Relaxed structures: Fm-3m YH2(111) on P-62m Pd2Si(0001)

3 cells of YH2(111) on 1 of Pd2Si(0001), with [1-21] along [11-20]; the film is strained by +1.7% and +1.7% in the plane and −0.4% along its normal. The learned potential PET-MAD placed the film on the substrate, for up to three pairs of terminations. DFT then relaxed up to 6 Å on each side of the interface, with the rest of the substrate held and the rest of the film rigid, and the same atoms of each slab alone.

The interface (24 H, 24 Pd, 12 Si and 12 Y atoms), relaxed in r2SCAN+rVV10:
72
Lattice="6.4656 0 0 -3.2328 5.5994 0 0 0 38.4" pbc="T T F"
Si 0 0.002 7.082
Pd 2.461 0 7.208
Pd 5.233 2.133 7.209
Pd 2.002 3.471 7.21
Si 3.232 1.868 8.666
Si 0 3.735 8.67
Pd 4.737 0.002 8.861
Pd 0.864 1.499 8.858
Pd -2.368 4.103 8.859
Si 0 0 10.574
Pd 2.554 0 10.588
Pd 5.186 2.211 10.589
Pd 1.955 3.389 10.589
Pd 4.753 0 12.297
Pd 0.856 1.483 12.297
Si 3.233 1.867 12.297
Si 0 3.733 12.297
Pd -2.377 4.116 12.297
Si 0 0 14.043
Pd 2.544 0 14.043
Pd -1.272 2.203 14.043
Pd 1.961 3.396 14.043
Si 3.23 1.869 15.723
Si 0.004 3.731 15.723
Pd 4.756 0.006 15.768
Pd 0.852 1.475 15.806
Pd -2.373 4.122 15.768
Pd 5.162 2.188 17.535
Pd 1.979 3.428 17.503
Pd -0.685 5.562 17.535
Si 3.222 5.58 17.561
Si 3.175 1.871 19.042
Si 0.034 3.684 19.044
Pd 4.769 0.01 19.325
Pd 0.842 1.456 19.279
Pd -2.374 4.133 19.325
H 4.417 0.039 21.076
H -2.174 3.843 21.077
Y 2.204 0.091 21.542
Y -1.021 1.954 21.542
Y 2.122 3.673 21.532
H 3.356 1.911 22.276
H -0.02 3.861 22.276
H 3.205 5.55 22.308
H 1.095 1.894 22.471
H 2.192 0.043 23.784
H -1.055 1.918 23.784
H 2.181 3.775 23.776
Y 0.016 0.023 24.506
Y 3.28 1.918 24.53
Y 0.024 3.798 24.53
H 4.338 0.047 25.229
H 1.104 1.908 25.235
H -2.125 3.779 25.229
H 0.028 0.044 26.746
H 3.261 1.91 26.746
H 0.028 3.777 26.746
Y 4.338 0.045 27.475
Y 1.105 1.911 27.475
Y -2.128 3.778 27.475
H 2.183 0.043 28.224
H -1.049 1.91 28.224
H 2.183 3.776 28.224
H 4.339 0.046 29.773
H 1.106 1.913 29.773
H -2.127 3.779 29.773
Y 2.184 0.048 30.413
Y -1.049 1.915 30.413
Y 2.184 3.781 30.413
H 0.031 0.043 31.319
H 3.264 1.91 31.319
H 0.031 3.776 31.319

The slab of P-62m Pd2Si(0001) alone (24 Pd and 12 Si atoms), relaxed in r2SCAN+rVV10:
36
Lattice="6.4656 0 0 -3.2328 5.5994 0 0 0 25.6" pbc="T T F"
Si 0 0.002 6.725
Pd 2.461 0 6.851
Pd 5.233 2.133 6.852
Pd 2.002 3.471 6.853
Si 3.232 1.868 8.309
Si 0 3.735 8.313
Pd 4.737 0.002 8.503
Pd 0.864 1.499 8.501
Pd -2.368 4.103 8.502
Si 0 0 10.217
Pd 2.554 0 10.231
Pd 5.186 2.211 10.232
Pd 1.955 3.389 10.231
Pd 4.753 0 11.94
Pd 0.856 1.483 11.94
Si 3.233 1.867 11.94
Si 0 3.733 11.94
Pd -2.377 4.116 11.94
Si 0 0 13.686
Pd 2.544 0 13.686
Pd -1.272 2.203 13.686
Pd 1.961 3.396 13.686
Si 3.234 1.866 15.323
Si -0.001 3.734 15.323
Pd 0.85 1.473 15.445
Pd 4.081 4.127 15.443
Pd 1.533 5.598 15.443
Pd 5.203 2.184 17.162
Pd 1.97 3.414 17.165
Pd -0.71 5.598 17.162
Si 3.232 5.598 17.256
Si 3.233 1.865 18.585
Si -0.002 3.732 18.585
Pd 0.889 1.541 18.881
Pd 4.121 4.057 18.882
Pd 1.453 5.598 18.882

The strained slab of Fm-3m YH2(111) alone (24 H and 12 Y atoms), relaxed in r2SCAN+rVV10:
36
Lattice="6.4656 0 0 -3.2328 5.5994 0 0 0 24" pbc="T T F"
H 4.351 0.062 6.711
H 1.118 1.928 6.711
H -2.115 3.795 6.711
Y 2.195 0.062 7.637
Y -1.038 1.928 7.637
Y 2.195 3.795 7.637
H 0.04 0.061 8.223
H 3.273 1.928 8.223
H 0.04 3.794 8.223
H 2.193 0.058 9.798
H -1.04 1.925 9.798
H 2.193 3.791 9.798
Y 0.039 0.06 10.507
Y 3.272 1.926 10.507
Y 0.039 3.793 10.507
H 4.35 0.061 11.263
H 1.117 1.927 11.263
H -2.116 3.793 11.263
H 0.037 0.056 12.758
H 3.27 1.922 12.758
H 0.037 3.789 12.758
Y 4.347 0.057 13.488
Y 1.114 1.923 13.488
Y -2.119 3.79 13.488
H 2.192 0.055 14.237
H -1.04 1.922 14.237
H 2.192 3.788 14.237
H 4.348 0.058 15.786
H 1.115 1.925 15.786
H -2.118 3.792 15.786
Y 2.193 0.06 16.426
Y -1.04 1.927 16.426
Y 2.193 3.793 16.426
H 0.04 0.056 17.331
H 3.273 1.922 17.331
H 0.04 3.788 17.331

The interface (24 H, 24 Pd, 12 Si and 12 Y atoms), relaxed in r2SCAN+rVV10:
72
Lattice="6.4656 0 0 -3.2328 5.5994 0 0 0 38.4" pbc="T T F"
Pd 0.886 1.543 7.125
Pd -2.342 4.059 7.124
Pd 1.451 5.595 7.126
Si 3.231 1.868 7.395
Si -0.002 3.733 7.42
Si 0 0 8.748
Pd 2.513 0.008 8.855
Pd 5.2 2.173 8.854
Pd 1.981 3.42 8.857
Pd 4.761 0 10.573
Pd 0.851 1.479 10.572
Si 3.231 1.868 10.645
Si 0.001 3.735 10.64
Pd -2.378 4.123 10.572
Si 0 0 12.312
Pd 2.544 0 12.312
Pd -1.272 2.203 12.312
Pd 1.961 3.396 12.312
Pd 4.753 0 14.058
Pd 0.856 1.483 14.058
Si 3.233 1.867 14.058
Si 0 3.733 14.058
Pd -2.377 4.116 14.058
Pd 1.872 3.456 15.74
Pd -0.702 5.485 15.745
Si 0.003 0.008 15.828
Pd -1.165 2.255 15.8
Si -0.003 3.74 17.413
Pd 4.674 0.124 17.497
Pd 1.057 1.465 17.524
Pd 3.964 4.011 17.543
Si 3.258 1.867 18.478
Si 6.427 0.053 19.223
Pd -0.969 2.304 19.224
Pd 1.684 3.612 19.267
Pd -0.763 5.271 19.279
H 2.123 3.593 20.995
H -0.964 5.521 21.027
Y 1.037 1.735 21.503
Y 4.324 3.646 21.478
Y 1.186 5.591 21.508
H 3.175 1.795 22.21
H 0.078 3.747 22.261
H 3.313 5.422 22.27
H -1.035 1.795 22.441
H 1.115 1.78 23.741
H 4.333 3.654 23.737
H 1.109 5.518 23.744
Y 3.241 1.784 24.479
Y 0.041 3.668 24.469
Y 3.273 5.499 24.5
H 5.414 1.79 25.198
H 2.183 3.65 25.188
H -1.048 5.518 25.189
H 3.26 1.788 26.707
H 0.027 3.654 26.707
H 3.26 5.52 26.707
Y 5.416 1.786 27.437
Y 2.183 3.653 27.437
Y -1.05 5.519 27.437
H 1.104 1.788 28.186
H 4.337 3.654 28.186
H 1.104 5.521 28.186
H 5.417 1.786 29.735
H 2.185 3.652 29.735
H -1.048 5.519 29.735
Y 1.109 1.786 30.375
Y 4.342 3.652 30.375
Y 1.109 5.519 30.375
H 3.261 1.79 31.281
H 0.028 3.657 31.281
H 3.261 5.523 31.281

The slab of P-62m Pd2Si(0001) alone (24 Pd and 12 Si atoms), relaxed in r2SCAN+rVV10:
36
Lattice="6.4656 0 0 -3.2328 5.5994 0 0 0 25.6" pbc="T T F"
Pd 0.886 1.543 6.725
Pd -2.342 4.059 6.724
Pd 1.451 5.595 6.725
Si 3.231 1.868 6.995
Si -0.002 3.733 7.02
Si 0 0 8.348
Pd 2.513 0.008 8.455
Pd 5.2 2.173 8.454
Pd 1.981 3.42 8.456
Pd 4.761 0 10.172
Pd 0.851 1.479 10.172
Si 3.231 1.868 10.244
Si 0.001 3.735 10.239
Pd -2.378 4.123 10.171
Si 0 0 11.911
Pd 2.544 0 11.911
Pd -1.272 2.203 11.911
Pd 1.961 3.396 11.911
Pd 4.753 0 13.657
Pd 0.856 1.483 13.657
Si 3.233 1.867 13.657
Si 0 3.733 13.657
Pd -2.377 4.116 13.657
Si 0 0.001 15.393
Pd 2.544 0.002 15.363
Pd -1.271 2.204 15.363
Pd 1.959 3.394 15.365
Pd 0.865 1.499 17.102
Pd 4.097 4.101 17.102
Pd 1.503 5.598 17.101
Si 3.234 1.869 17.291
Si 0.001 3.735 17.293
Pd 2.469 0.004 18.751
Pd -1.233 2.139 18.751
Pd 1.998 3.461 18.75
Si 0.001 0.001 18.856
